Relaxed structures from a DFT study of the reaction C3H8(g) → CH(CH3)2* + H* (dissociative adsorption; CH(CH3)2 goes to the Si atom and H to the C atom) at an atom of a step's edge and the lower terrace's nearest (bare Si and bare C) on otherwise H-covered 4H-SiC(000-1) with bilayer steps

They can include metastable forms and reference structures, such as a clean host or a free molecule. Learned potentials proposed many of the starting structures, and made any amorphous part.

A slab (C83H78Si80), relaxed in r2SCAN+rVV10 with the first 96 atoms held:
241
Lattice="12.2996 0 0 0 21.3035 0 0 0 22.5" pbc="T T F"
H 0 0 6
H 3.075 0 6
H 6.15 0 6
H 9.225 0 6
H 1.537 2.663 6
H 4.612 2.663 6
H 7.687 2.663 6
H 10.762 2.663 6
H 0 5.326 6
H 3.075 5.326 6
H 6.15 5.326 6
H 9.225 5.326 6
H 1.537 7.989 6
H 4.612 7.989 6
H 7.687 7.989 6
H 10.762 7.989 6
H 0 10.652 6
H 3.075 10.652 6
H 6.15 10.652 6
H 9.225 10.652 6
H 1.537 13.315 6
H 4.612 13.315 6
H 7.687 13.315 6
H 10.762 13.315 6
H 0 15.978 6
H 3.075 15.978 6
H 6.15 15.978 6
H 9.225 15.978 6
H 1.537 18.641 6
H 4.612 18.641 6
H 7.687 18.641 6
H 10.762 18.641 6
Si 0 0 7.49
Si 3.075 0 7.49
Si 6.15 0 7.49
Si 9.225 0 7.49
Si 1.537 2.663 7.49
Si 4.612 2.663 7.49
Si 7.687 2.663 7.49
Si 10.762 2.663 7.49
Si 0 5.326 7.49
Si 3.075 5.326 7.49
Si 6.15 5.326 7.49
Si 9.225 5.326 7.49
Si 1.537 7.989 7.49
Si 4.612 7.989 7.49
Si 7.687 7.989 7.49
Si 10.762 7.989 7.49
Si 0 10.652 7.49
Si 3.075 10.652 7.49
Si 6.15 10.652 7.49
Si 9.225 10.652 7.49
Si 1.537 13.315 7.49
Si 4.612 13.315 7.49
Si 7.687 13.315 7.49
Si 10.762 13.315 7.49
Si 0 15.978 7.49
Si 3.075 15.978 7.49
Si 6.15 15.978 7.49
Si 9.225 15.978 7.49
Si 1.537 18.641 7.49
Si 4.612 18.641 7.49
Si 7.687 18.641 7.49
Si 10.762 18.641 7.49
C 0 1.775 8.117
C 3.075 1.775 8.117
C 6.15 1.775 8.117
C 9.225 1.775 8.117
C 1.537 4.438 8.117
C 4.612 4.438 8.117
C 7.687 4.438 8.117
C 10.762 4.438 8.117
C 0 7.101 8.117
C 3.075 7.101 8.117
C 6.15 7.101 8.117
C 9.225 7.101 8.117
C 1.537 9.764 8.117
C 4.612 9.764 8.117
C 7.687 9.764 8.117
C 10.762 9.764 8.117
C 0 12.427 8.117
C 3.075 12.427 8.117
C 6.15 12.427 8.117
C 9.225 12.427 8.117
C 1.537 15.09 8.117
C 4.612 15.09 8.117
C 7.687 15.09 8.117
C 10.762 15.09 8.117
C 0 17.753 8.117
C 3.075 17.753 8.117
C 6.15 17.753 8.117
C 9.225 17.753 8.117
C 1.537 20.416 8.117
C 4.612 20.416 8.117
C 7.687 20.416 8.117
C 10.762 20.416 8.117
Si 0.002 1.782 10.002
Si 3.079 1.793 10.002
Si 6.146 1.792 10.002
Si 9.223 1.782 10.002
Si 1.546 4.443 10
Si 7.68 4.441 9.999
Si 10.764 4.439 9.998
Si 4.613 4.508 10.039
Si 6.094 7.049 10.02
Si 0.01 7.092 9.997
Si 3.129 7.062 10.028
Si 9.221 7.091 9.992
Si 1.537 9.75 9.996
Si 4.582 9.756 9.983
Si 7.705 9.759 9.981
Si 10.767 9.755 9.995
Si -0.001 12.42 9.996
Si 3.066 12.422 9.995
Si 6.147 12.421 9.993
Si 9.229 12.423 9.995
Si 1.535 15.089 10.007
Si 4.61 15.089 10.006
Si 7.686 15.089 10.006
Si 10.762 15.089 10.007
Si -0.001 17.749 10.014
Si 3.074 17.749 10.014
Si 6.149 17.749 10.014
Si 9.224 17.749 10.014
Si 1.539 20.428 9.986
Si 4.612 20.429 9.986
Si 7.686 20.427 9.986
Si 10.762 20.425 9.986
C 1.54 0.891 10.59
C 4.613 0.891 10.59
C 7.685 0.891 10.59
C 10.762 0.89 10.59
C 0.001 3.556 10.59
C 3.078 3.561 10.594
C 6.149 3.56 10.595
C 9.225 3.557 10.591
C 1.542 6.217 10.583
C 4.617 6.233 10.627
C 7.686 6.223 10.577
C 10.763 6.217 10.581
C 3.069 8.871 10.631
C 6.151 8.889 10.606
C 9.225 8.871 10.63
C 12.298 8.871 10.632
C 1.534 11.529 10.629
C 4.608 11.53 10.628
C 7.688 11.53 10.627
C 10.761 11.529 10.63
C 3.073 14.191 10.63
C 6.148 14.189 10.628
C 9.223 14.191 10.63
C 12.298 14.191 10.629
C 0 19.537 10.568
C 3.075 19.536 10.568
C 6.149 19.536 10.568
C 9.224 19.536 10.568
C 1.536 16.863 10.665
C 4.612 16.862 10.665
C 7.686 16.862 10.665
C 10.761 16.863 10.665
H 1.54 0.887 11.692
H 4.613 0.889 11.692
H 7.685 0.887 11.692
H 10.762 0.885 11.692
H 0.002 3.559 11.692
H 3.067 3.566 11.696
H 6.157 3.564 11.697
H 9.225 3.558 11.693
H 1.546 6.185 11.683
H 7.691 6.197 11.675
H 10.764 6.194 11.681
H 0 19.586 11.662
H 3.076 19.586 11.662
H 6.149 19.586 11.662
H 9.224 19.586 11.662
Si 6.127 9.054 12.394
Si 3.047 8.828 12.497
Si 9.236 8.843 12.499
Si 12.297 8.858 12.507
Si 1.527 11.504 12.515
Si 4.598 11.522 12.507
Si 7.686 11.521 12.504
Si 10.763 11.504 12.516
Si 3.071 14.166 12.514
Si 6.146 14.167 12.513
Si 9.221 14.165 12.515
Si 12.296 14.165 12.515
Si 1.535 16.834 12.563
Si 4.61 16.834 12.563
Si 7.685 16.834 12.563
Si 10.759 16.833 12.563
H 3.03 7.449 13.047
H 9.231 7.449 13.038
H 12.293 7.461 13.043
C 1.532 9.731 13.12
C 4.598 9.694 13.136
C 7.672 9.687 13.126
C 10.754 9.726 13.122
C 3.067 12.382 13.122
C 6.144 12.378 13.116
C 9.22 12.377 13.121
C 12.294 12.389 13.118
C 1.534 15.037 13.117
C 4.609 15.037 13.116
C 7.683 15.036 13.116
C 10.757 15.036 13.117
H 4.624 5.283 13.244
H 6.108 7.115 13.343
C 3.073 17.587 13.316
C 6.147 17.586 13.316
C 9.222 17.586 13.316
C 12.297 17.585 13.317
H 3.073 18.677 13.303
H 6.148 18.677 13.303
H 9.22 18.677 13.303
H 12.295 18.675 13.303
H 7.087 5.721 13.706
C 6.284 6.332 14.128
C 5.005 5.525 14.24
H 1.532 9.728 14.22
H 4.647 9.726 14.231
H 7.627 9.724 14.221
H 10.758 9.726 14.221
H 3.069 12.391 14.222
H 6.146 12.392 14.217
H 9.218 12.387 14.221
H 12.296 12.396 14.218
H 1.534 15.029 14.218
H 4.61 15.029 14.217
H 7.684 15.028 14.217
H 10.759 15.027 14.218
H 3.073 17.286 14.372
H 6.147 17.285 14.372
H 9.222 17.285 14.373
H 12.297 17.284 14.373
H 5.188 4.6 14.793
H 4.233 6.089 14.769
H 7.681 7.513 15.298
C 6.733 6.986 15.42
H 5.984 7.696 15.781
H 6.87 6.232 16.199

A slab (C83H78Si80), relaxed in r2SCAN+rVV10 with the first 96 atoms held:
241
Lattice="12.2996 0 0 0 21.3035 0 0 0 22.5" pbc="T T F"
H 0 0 6
H 3.075 0 6
H 6.15 0 6
H 9.225 0 6
H 1.537 2.663 6
H 4.612 2.663 6
H 7.687 2.663 6
H 10.762 2.663 6
H 0 5.326 6
H 3.075 5.326 6
H 6.15 5.326 6
H 9.225 5.326 6
H 1.537 7.989 6
H 4.612 7.989 6
H 7.687 7.989 6
H 10.762 7.989 6
H 0 10.652 6
H 3.075 10.652 6
H 6.15 10.652 6
H 9.225 10.652 6
H 1.537 13.315 6
H 4.612 13.315 6
H 7.687 13.315 6
H 10.762 13.315 6
H 0 15.978 6
H 3.075 15.978 6
H 6.15 15.978 6
H 9.225 15.978 6
H 1.537 18.641 6
H 4.612 18.641 6
H 7.687 18.641 6
H 10.762 18.641 6
Si 0 0 7.49
Si 3.075 0 7.49
Si 6.15 0 7.49
Si 9.225 0 7.49
Si 1.537 2.663 7.49
Si 4.612 2.663 7.49
Si 7.687 2.663 7.49
Si 10.762 2.663 7.49
Si 0 5.326 7.49
Si 3.075 5.326 7.49
Si 6.15 5.326 7.49
Si 9.225 5.326 7.49
Si 1.537 7.989 7.49
Si 4.612 7.989 7.49
Si 7.687 7.989 7.49
Si 10.762 7.989 7.49
Si 0 10.652 7.49
Si 3.075 10.652 7.49
Si 6.15 10.652 7.49
Si 9.225 10.652 7.49
Si 1.537 13.315 7.49
Si 4.612 13.315 7.49
Si 7.687 13.315 7.49
Si 10.762 13.315 7.49
Si 0 15.978 7.49
Si 3.075 15.978 7.49
Si 6.15 15.978 7.49
Si 9.225 15.978 7.49
Si 1.537 18.641 7.49
Si 4.612 18.641 7.49
Si 7.687 18.641 7.49
Si 10.762 18.641 7.49
C 0 1.775 8.117
C 3.075 1.775 8.117
C 6.15 1.775 8.117
C 9.225 1.775 8.117
C 1.537 4.438 8.117
C 4.612 4.438 8.117
C 7.687 4.438 8.117
C 10.762 4.438 8.117
C 0 7.101 8.117
C 3.075 7.101 8.117
C 6.15 7.101 8.117
C 9.225 7.101 8.117
C 1.537 9.764 8.117
C 4.612 9.764 8.117
C 7.687 9.764 8.117
C 10.762 9.764 8.117
C 0 12.427 8.117
C 3.075 12.427 8.117
C 6.15 12.427 8.117
C 9.225 12.427 8.117
C 1.537 15.09 8.117
C 4.612 15.09 8.117
C 7.687 15.09 8.117
C 10.762 15.09 8.117
C 0 17.753 8.117
C 3.075 17.753 8.117
C 6.15 17.753 8.117
C 9.225 17.753 8.117
C 1.537 20.416 8.117
C 4.612 20.416 8.117
C 7.687 20.416 8.117
C 10.762 20.416 8.117
Si 0 1.779 10.002
Si 3.075 1.78 10.003
Si 6.15 1.779 10.002
Si 9.224 1.78 10.003
Si 1.539 4.442 9.999
Si 4.614 4.44 10.015
Si 7.687 4.443 10
Si 10.762 4.441 9.998
Si -0.001 7.103 10
Si 3.068 7.11 10.013
Si 6.159 7.113 10.012
Si 9.226 7.103 9.999
Si 1.535 9.762 9.999
Si 4.607 9.764 9.994
Si 7.693 9.766 9.994
Si 10.762 9.76 9.999
Si -0.001 12.422 9.999
Si 3.073 12.422 9.999
Si 6.149 12.42 9.999
Si 9.225 12.422 9.999
Si 1.537 15.088 10.008
Si 4.612 15.087 10.008
Si 7.687 15.087 10.008
Si 10.762 15.088 10.008
Si 0 17.746 10.015
Si 3.075 17.746 10.014
Si 6.149 17.746 10.015
Si 9.224 17.746 10.015
Si 1.538 20.422 9.986
Si 4.612 20.422 9.986
Si 7.687 20.422 9.986
Si 10.762 20.422 9.986
C 4.617 6.229 10.467
C 1.538 0.889 10.591
C 4.613 0.889 10.591
C 7.687 0.889 10.591
C 10.762 0.889 10.591
C 0 3.555 10.591
C 3.073 3.555 10.597
C 6.153 3.553 10.594
C 9.224 3.556 10.592
C 1.534 6.216 10.587
C 7.691 6.219 10.587
C 10.763 6.216 10.582
C -0.001 8.873 10.632
C 3.072 8.88 10.633
C 6.152 8.891 10.611
C 9.224 8.874 10.631
C 1.535 11.533 10.631
C 4.61 11.532 10.631
C 7.688 11.533 10.632
C 10.761 11.532 10.631
C -0.001 14.193 10.629
C 3.074 14.193 10.629
C 6.149 14.191 10.629
C 9.224 14.193 10.629
C 0 19.536 10.568
C 3.075 19.536 10.568
C 6.15 19.536 10.568
C 9.225 19.536 10.568
C 1.537 16.865 10.664
C 4.612 16.864 10.664
C 7.687 16.864 10.664
C 10.761 16.865 10.664
H 1.538 0.884 11.692
H 4.612 0.884 11.692
H 7.686 0.884 11.692
H 10.762 0.884 11.692
H 6.159 3.55 11.693
H 0 3.559 11.692
H 3.069 3.553 11.698
H 9.226 3.56 11.693
H 1.53 6.196 11.686
H 7.689 6.205 11.687
H 10.762 6.199 11.682
H 0 19.584 11.662
H 3.075 19.584 11.662
H 6.15 19.583 11.662
H 9.225 19.583 11.662
Si 3.066 8.852 12.512
Si 6.134 8.87 12.479
Si 9.228 8.855 12.51
Si 12.297 8.864 12.513
Si 1.534 11.51 12.521
Si 4.609 11.509 12.519
Si 7.682 11.504 12.52
Si 10.76 11.511 12.521
Si 3.073 14.168 12.517
Si 6.148 14.165 12.517
Si 9.221 14.166 12.517
Si 12.298 14.168 12.517
Si 1.536 16.838 12.565
Si 4.612 16.837 12.565
Si 7.686 16.836 12.565
Si 10.76 16.837 12.565
H 5.066 5.326 13.001
H 3.065 7.446 13.019
H 9.241 7.452 13.03
H 12.295 7.462 13.036
C 1.534 9.73 13.122
C 4.602 9.719 13.125
C 7.681 9.707 13.124
C 10.759 9.731 13.121
C 3.072 12.391 13.118
C 6.147 12.385 13.119
C 9.22 12.387 13.119
C 12.297 12.393 13.118
C 1.536 15.044 13.115
C 4.611 15.042 13.116
C 7.685 15.042 13.116
C 10.759 15.042 13.116
C 3.074 17.594 13.314
C 6.149 17.593 13.315
C 9.223 17.593 13.315
C 12.298 17.593 13.315
H 3.075 18.684 13.302
H 6.149 18.684 13.302
H 9.222 18.684 13.302
H 12.296 18.684 13.302
H 7.249 4.226 13.637
H 4.983 2.895 13.671
C 5.265 5.018 14.033
H 7.232 5.942 14.056
H 3.51 3.737 14.16
H 1.533 9.732 14.221
H 4.613 9.724 14.223
H 7.675 9.712 14.222
H 10.759 9.732 14.22
H 3.073 12.4 14.219
H 6.146 12.398 14.219
H 9.222 12.397 14.22
H 12.297 12.402 14.218
H 1.536 15.034 14.216
H 4.611 15.032 14.216
H 7.685 15.032 14.217
H 10.76 15.032 14.216
C 4.589 3.684 14.32
C 6.768 4.977 14.272
H 3.074 17.294 14.371
H 6.149 17.293 14.371
H 9.223 17.293 14.371
H 12.298 17.293 14.371
H 4.818 5.798 14.658
H 6.996 4.719 15.31
H 4.757 3.37 15.354
